Relaxed point defects in Nb5C2 (C2/c)

Each is one defect in a periodic cell, named by the atoms that it adds and removes. Nearby atoms may have rearranged, and its site needn't be the most stable one. Unless it was free, the lattice is the bulk crystal's, which may come from another functional.

F in place of one C atom (C23FNb60), relaxed in LDA:
84
Lattice="5.1528 -8.0875 5.3987 5.1528 8.0875 5.3987 -13.6833 0 -0.0353" pbc="T T T"
Nb -8.364 0.511 0.4
Nb -11.167 -0.563 0.798
C -9.241 -1.357 1.104
C -2.404 1.347 1.136
Nb -0.47 0.497 1.328
C -5.287 -1.346 1.543
F -12.098 1.316 1.533
Nb -3.333 -0.51 1.839
Nb -10.084 2.251 1.816
Nb -6.173 0.51 2.248
Nb 0.693 -2.189 2.275
Nb 0.651 3.295 2.278
Nb -2.358 -3.205 3.101
Nb -9.219 -0.51 3.083
Nb -2.355 2.184 3.124
Nb 1.645 -4.889 3.536
Nb -5.205 -2.182 3.515
Nb -5.204 3.202 3.52
Nb 1.62 0.45 3.614
C 3.596 -4.053 3.837
C -3.249 -1.35 3.81
C 3.57 1.346 3.8
C -3.244 4.038 3.818
Nb -1.261 -5.905 4.043
Nb -8.115 -3.212 4.022
Nb -1.272 -0.534 4.021
Nb -8.123 2.168 4.006
Nb -1.265 4.871 4.036
C -6.118 -4.029 4.232
C -6.131 1.344 4.233
C 0.715 -1.37 4.27
C 0.718 4.048 4.258
Nb -4.156 -4.869 4.527
Nb -4.173 0.507 4.535
Nb 2.668 3.205 4.534
Nb -4.161 5.895 4.53
Nb 2.677 -2.2 4.571
Nb -7.034 -5.823 4.914
Nb -7.027 -0.505 4.944
Nb -0.172 -3.205 4.967
Nb -0.159 2.185 4.969
Nb -7.013 4.881 4.95
Nb 3.643 -4.889 5.822
Nb -3.194 -2.181 5.804
Nb 3.62 0.498 5.787
Nb -3.2 3.2 5.798
Nb 3.651 5.906 5.832
Nb 0.799 -5.904 6.231
Nb -6.04 -3.192 6.213
Nb 0.79 -0.517 6.239
Nb -6.049 2.181 6.204
Nb 0.796 4.885 6.224
C -4.074 -4.018 6.5
C 2.752 -1.35 6.535
C -4.091 1.351 6.506
C 2.753 4.045 6.513
Nb -2.096 -4.864 6.728
Nb -2.109 0.523 6.722
Nb 4.733 3.219 6.734
Nb -2.112 5.911 6.725
Nb 4.74 -2.171 6.762
C -6.963 -1.331 6.933
C -6.969 4.036 6.931
C -0.12 -4.039 6.952
C -0.124 1.35 6.951
Nb 1.833 -3.21 7.246
Nb -5.011 -0.5 7.236
Nb 1.835 2.187 7.243
Nb -5.012 4.872 7.227
Nb -1.009 -2.185 7.669
Nb 5.813 0.517 7.666
Nb -1.019 3.206 7.654
Nb -4.035 -3.188 8.499
Nb 2.792 -0.5 8.508
Nb -4.027 2.189 8.494
Nb 6.799 -2.174 8.942
Nb -0.054 0.532 8.931
C 8.756 -1.344 9.241
C 1.908 1.356 9.219
Nb -2.948 -0.513 9.441
C -0.961 -1.346 9.644
C 5.87 1.345 9.655
Nb 7.829 0.507 9.957
Nb 4.979 -0.506 10.358
